Relaxed structures from a DFT study of the reaction O-H* + SiH2(NHtBu)2 → O-SiH2(NHtBu)* + tBuNH2 (first ligand exchange) on α-cristobalite SiO2(101) with 4.9 single silanols per nm²

They can include metastable forms and reference structures, such as a clean host or a free molecule. Learned potentials proposed many of the starting structures, and made any amorphous part.

A slab (C4H27NO64Si33), relaxed in r2SCAN+rVV10 with the first 40 atoms held:
129
Lattice="12.8567 0 0 -2.0524 12.6918 0 0 0 27.5" pbc="T T F"
H 7.08 2.814 6
H 3.353 5.987 6
H -0.375 9.16 6
H 8.755 12.333 6
H 1.73 0.184 6.474
H 10.859 3.357 6.474
H 7.132 6.53 6.474
H 3.405 9.703 6.474
O 5.86 1.102 7.332
O 2.133 4.275 7.332
O 11.262 7.448 7.332
O 7.535 10.621 7.332
Si 6.589 2.542 7.355
Si 2.862 5.715 7.355
Si -0.866 8.888 7.355
Si 8.264 12.061 7.355
Si 2.254 0.294 7.843
O 9.266 0.518 7.774
Si 11.383 3.467 7.843
O 5.539 3.691 7.774
Si 7.656 6.64 7.843
O 1.812 6.864 7.774
Si 3.929 9.813 7.843
O 10.942 10.037 7.774
O 0 2.816 7.898
O 9.129 5.989 7.898
O 5.402 9.162 7.898
O 1.675 12.335 7.898
Si 5.232 0.017 8.345
O 2.383 1.84 8.29
Si 1.505 3.19 8.345
O 11.512 5.013 8.29
Si 10.634 6.363 8.345
O 7.785 8.186 8.29
Si 6.907 9.536 8.345
O 4.058 11.358 8.29
O 7.806 2.577 8.414
O 4.078 5.75 8.414
O 0.351 8.923 8.414
O 9.48 12.096 8.414
Si 10.775 11.238 8.849
Si 9.109 1.72 8.853
O 10.408 2.678 8.863
Si 5.378 4.893 8.856
O 6.68 5.848 8.863
Si 1.65 8.064 8.853
O 2.951 9.022 8.864
O -0.773 12.186 8.867
O 5.23 0.623 9.845
O 1.529 3.844 9.815
O 10.67 7.011 9.819
O 6.931 10.183 9.822
O 1.461 7.481 10.348
O 10.523 10.666 10.337
O 8.949 1.151 10.357
O 5.198 4.33 10.361
O 0.151 2.132 11.243
O 9.214 5.338 11.216
O 5.471 8.523 11.229
Si 4.605 0.421 11.32
Si 0.883 3.578 11.262
Si 9.999 6.754 11.256
Si 6.269 9.932 11.265
O 1.749 11.706 11.367
O -0.175 4.755 11.599
O 8.974 7.953 11.593
O 5.261 11.142 11.619
O 3.616 1.647 11.665
Si 9.442 1.372 11.886
Si 5.682 4.547 11.893
Si 1.935 7.677 11.885
Si 11.048 10.834 11.856
O -0.345 10.172 11.983
O 10.916 0.771 12.144
O 7.155 3.932 12.134
O 3.415 7.083 12.123
O 9.542 2.939 12.263
O 5.807 6.117 12.263
O 2.037 9.24 12.275
O -1.645 12.388 12.268
O 5.8 0.438 12.414
Si 12.475 1.103 12.385
O 2.051 3.651 12.37
Si 8.701 4.31 12.366
O 11.155 6.763 12.388
Si 4.955 7.483 12.367
O 7.431 9.938 12.389
Si 1.161 10.59 12.381
Si -0.387 5.887 12.74
Si 8.744 9.066 12.748
O 8.391 0.593 12.833
Si 3.358 2.791 12.795
O 0.892 6.872 12.826
O 10.02 10.058 12.839
Si 5.079 12.277 12.761
O 4.641 3.782 12.861
O -0.126 1.78 13.844
O 8.928 5.013 13.822
O 5.154 8.187 13.827
O 1.24 11.148 13.881
H 0.795 1.778 14.15
O 2.969 2.151 14.22
H 9.834 4.966 14.162
O -0.742 5.174 14.163
H 6.058 8.174 14.172
O 8.397 8.331 14.159
O 4.869 11.591 14.222
H -0.349 4.312 14.334
H 8.718 7.429 14.276
H 4.867 10.628 14.26
H 3.561 1.464 14.667
H 3.113 12.639 15.015
Si 1.064 11.698 15.398
N 4.337 0.236 15.537
H -0.275 12.304 15.569
H 6.469 1.807 15.885
H 5.015 2.817 15.929
H 1.218 10.565 16.343
C 5.601 2.086 16.488
C 4.766 0.852 16.823
H 2.897 1.935 17.022
H 4.435 12.25 17.058
H 5.965 2.56 17.401
C 3.519 1.254 17.605
C 3.556 12.554 17.63
H 2.918 0.381 17.875
H 2.981 11.66 17.878
H 3.803 1.754 18.532
H 5.948 0.318 18.562
